Relaxed structures: P63/mmc InGaO3(11-20) on Fm-3m CaSe(100)

1 cell of InGaO3(11-20) on 4 of CaSe(100), with [1-100] along [001]; the film is strained by +2.9% and −1.6% in the plane and −0.4% along its normal. The learned potential PET-MAD placed the film on the substrate, for up to three pairs of terminations. DFT then relaxed up to 6 Å on each side of the interface, with the rest of the substrate held and the rest of the film rigid, and the same atoms of each slab alone.

The interface (28 Ca, 22 Ga, 22 In, 66 O and 28 Se atoms), relaxed in r2SCAN+rVV10:
166
Lattice="4.1864 4.1864 0 -8.3727 8.3727 0 0 0 50.4" pbc="T T F"
Se -2.093 2.092 6.86
Se 2.094 2.092 6.86
Se -6.279 6.279 6.86
Se -2.093 6.279 6.86
Ca 0.001 -0.001 6.972
Ca -4.186 4.185 6.972
Ca 0.001 4.185 6.972
Ca -4.186 8.372 6.972
Ca -2.093 2.093 9.825
Ca 2.094 2.093 9.825
Ca -6.279 6.279 9.825
Ca -2.093 6.279 9.825
Se -0.002 4.186 9.867
Se 4.185 4.186 9.867
Se -4.188 8.372 9.867
Se -0.002 8.372 9.867
Ca 0 0 12.805
Se -2.093 2.093 12.805
Se 2.093 2.093 12.805
Ca -4.186 4.186 12.805
Ca 0 4.186 12.805
Se -6.28 6.28 12.805
Se -2.093 6.279 12.805
Ca -4.186 8.373 12.805
Se 0 0 15.765
Ca -2.093 2.093 15.765
Ca 2.093 2.093 15.765
Se -4.186 4.186 15.765
Se 0 4.186 15.765
Ca -6.28 6.279 15.765
Ca -2.093 6.279 15.765
Se -4.186 8.373 15.765
Ca 0 0 18.725
Se -2.093 2.093 18.725
Se 2.093 2.093 18.725
Ca -4.186 4.186 18.725
Ca 0 4.186 18.725
Se -6.28 6.28 18.725
Se -2.093 6.279 18.725
Ca -4.186 8.373 18.725
Ca 2.089 2.094 21.606
Ca -2.091 6.287 21.606
Ca -2.068 2.114 21.689
Se -4.178 4.191 21.717
Se 0.02 4.209 21.686
Se -4.206 8.356 21.686
Ca -2.111 10.445 21.689
Se -4.187 12.554 21.717
Se -2.052 6.305 24.488
Se -6.296 10.433 24.488
Se -2.055 2.103 24.68
Ca 0.068 4.254 24.659
Ca -4.246 8.312 24.659
Se -2.095 10.436 24.68
Ca -4.126 4.198 25.083
Ca -4.19 12.507 25.083
O -0.049 1.321 26.989
O 0.168 3.98 26.954
O -2.651 4.236 26.966
O -3.971 8.213 26.954
O -1.312 8.431 26.989
O -4.227 11.034 26.967
In 1.942 2.231 27.071
Ga -1.349 2.786 27.05
In -2.222 6.44 27.072
Ga -2.777 9.73 27.05
O -0.673 6.203 28.55
O -6.192 9.056 28.549
In -4.074 4.098 28.593
Ga 0.702 4.851 28.588
O 2.022 6.289 28.635
O -6.28 6.36 28.635
Ga -4.842 7.68 28.588
In -4.088 12.457 28.593
O 2.133 3.556 28.706
O -3.546 6.249 28.706
O 0.031 1.397 30.23
O -1.389 8.351 30.229
Ga -1.356 2.745 30.272
O -2.711 4.135 30.287
O -0.013 4.157 30.259
In -2.042 6.231 30.279
O -4.146 8.392 30.26
Ga -2.736 9.738 30.273
In -6.221 10.425 30.277
O -4.124 11.095 30.288
O 2.108 3.481 31.906
In -4.149 4.16 31.906
Ga 0.723 4.847 31.905
O -0.629 6.244 31.907
O 2.104 6.227 31.905
O -6.218 6.277 31.906
O -3.484 6.261 31.905
Ga -4.838 7.657 31.906
In -8.336 8.346 31.907
O -6.222 9.025 31.908
O 0.015 1.388 33.56
Ga -1.37 2.754 33.559
O 0.011 4.134 33.558
O -2.722 4.151 33.56
In -2.056 6.253 33.559
O -4.125 8.37 33.56
O -1.391 8.354 33.559
Ga -2.745 9.75 33.56
In -6.243 10.439 33.56
O -4.129 11.118 33.561
O 2.108 3.481 35.213
In -4.149 4.16 35.212
Ga 0.723 4.847 35.212
O -0.629 6.244 35.213
O 2.104 6.227 35.212
O -6.218 6.277 35.213
O -3.484 6.261 35.212
Ga -4.838 7.657 35.213
In -8.336 8.346 35.213
O -6.222 9.025 35.214
O 0.015 1.388 36.866
Ga -1.37 2.754 36.865
O 0.011 4.134 36.865
O -2.722 4.151 36.867
In -2.056 6.253 36.866
O -4.125 8.37 36.866
O -1.391 8.354 36.865
Ga -2.745 9.75 36.866
In -6.243 10.439 36.867
O -4.129 11.118 36.867
O 2.108 3.481 38.519
In -4.149 4.16 38.519
Ga 0.723 4.847 38.518
O -0.629 6.244 38.52
O 2.104 6.227 38.518
O -6.218 6.277 38.52
O -3.484 6.261 38.519
Ga -4.838 7.657 38.52
In -8.336 8.346 38.52
O -6.222 9.025 38.521
O -0.003 1.398 40.137
In 2.076 2.094 40.147
Ga -1.349 2.792 40.13
In -2.087 6.306 40.142
O -1.389 8.383 40.139
Ga -2.781 9.73 40.133
O 0.092 4.12 40.186
O -2.7 4.172 40.206
O -4.106 8.284 40.187
O -4.161 11.083 40.205
O -0.51 6.345 41.633
O -6.336 8.89 41.638
O -1.919 2.02 41.814
Ga 0.829 4.922 41.806
Ga -4.912 7.551 41.808
O -2.012 10.301 41.816
In -0.021 0.025 41.937
O 2.14 3.469 41.898
In -4.203 4.216 41.936
O -3.46 6.24 41.898
Ga -1.09 2.983 43.245
Ga -2.974 9.472 43.247
In -1.793 6.017 43.318
In -6.009 10.175 43.32
O -0.062 4.535 43.409
O -4.524 8.441 43.413
O 0.23 1.648 43.49
O -2.636 4.075 43.536
O -1.639 8.151 43.49
O -4.068 11.017 43.537

The strained slab of P63/mmc InGaO3(11-20) alone (22 Ga, 22 In and 66 O atoms), relaxed in r2SCAN+rVV10:
110
Lattice="4.1864 4.1864 0 -8.3727 8.3727 0 0 0 30.24" pbc="T T F"
O -0.043 1.493 6.815
O -2.475 4.349 6.835
O -1.479 8.429 6.815
O -4.336 10.86 6.836
O 0.407 4.065 6.925
O -4.053 7.977 6.926
In 1.903 2.331 7.02
In -2.318 6.482 7.02
Ga -1.136 3.034 7.087
Ga -3.022 9.519 7.088
In -4.088 4.093 8.4
O -0.656 6.256 8.434
In -8.266 8.288 8.4
O -6.243 9.041 8.434
O -2.112 2.211 8.515
Ga 0.802 4.953 8.524
Ga -4.941 7.582 8.525
O -2.2 10.497 8.515
O 2.227 3.619 8.695
O -3.606 6.159 8.695
O 0.044 1.424 10.125
O -0.001 4.216 10.143
O -1.414 8.34 10.125
O -4.203 8.383 10.144
Ga -1.332 2.774 10.198
O -2.716 4.122 10.195
In -2.028 6.204 10.189
Ga -2.763 9.716 10.199
In -6.192 10.414 10.187
O -4.109 11.103 10.196
O 2.11 3.482 11.812
In -4.147 4.161 11.812
Ga 0.725 4.848 11.811
O -0.628 6.245 11.813
O 2.106 6.228 11.811
O -6.217 6.278 11.812
O -3.482 6.262 11.811
Ga -4.837 7.657 11.812
In -8.335 8.347 11.813
O -6.22 9.025 11.813
O 0.017 1.389 13.465
Ga -1.368 2.755 13.464
O 0.013 4.135 13.464
O -2.721 4.152 13.466
In -2.054 6.254 13.465
O -4.124 8.371 13.466
O -1.389 8.355 13.465
Ga -2.743 9.751 13.466
In -6.241 10.44 13.466
O -4.127 11.119 13.467
O 2.11 3.482 15.119
In -4.147 4.161 15.118
Ga 0.725 4.848 15.118
O -0.628 6.245 15.119
O 2.106 6.228 15.118
O -6.217 6.278 15.119
O -3.482 6.262 15.118
Ga -4.837 7.657 15.119
In -8.335 8.347 15.119
O -6.22 9.025 15.12
O 0.017 1.389 16.772
Ga -1.368 2.755 16.771
O 0.013 4.135 16.771
O -2.721 4.152 16.773
In -2.054 6.254 16.772
O -4.124 8.371 16.772
O -1.389 8.355 16.771
Ga -2.743 9.751 16.772
In -6.241 10.44 16.773
O -4.127 11.118 16.773
O 2.11 3.482 18.425
In -4.147 4.161 18.425
Ga 0.725 4.848 18.424
O -0.628 6.245 18.426
O 2.106 6.228 18.424
O -6.217 6.278 18.425
O -3.482 6.262 18.424
Ga -4.837 7.657 18.425
In -8.335 8.347 18.426
O -6.22 9.025 18.427
O -0.001 1.399 20.043
Ga -1.347 2.792 20.036
In -2.085 6.307 20.048
O -1.388 8.384 20.044
Ga -2.78 9.73 20.038
In 2.078 2.095 20.053
O 0.094 4.12 20.092
O -2.699 4.173 20.112
O -4.104 8.285 20.093
O -4.16 11.084 20.111
O -0.509 6.346 21.538
O -6.334 8.891 21.544
O -1.918 2.021 21.719
Ga 0.83 4.923 21.712
Ga -4.911 7.552 21.714
O -2.011 10.302 21.722
In -0.019 0.026 21.843
O 2.141 3.47 21.804
In -4.201 4.217 21.842
O -3.458 6.241 21.804
Ga -1.088 2.984 23.151
In -1.791 6.018 23.224
Ga -2.973 9.473 23.153
In -6.007 10.176 23.226
O -0.06 4.536 23.315
O -4.522 8.441 23.318
O 0.232 1.649 23.396
O -2.634 4.076 23.442
O -1.638 8.152 23.396
O -4.066 11.018 23.442
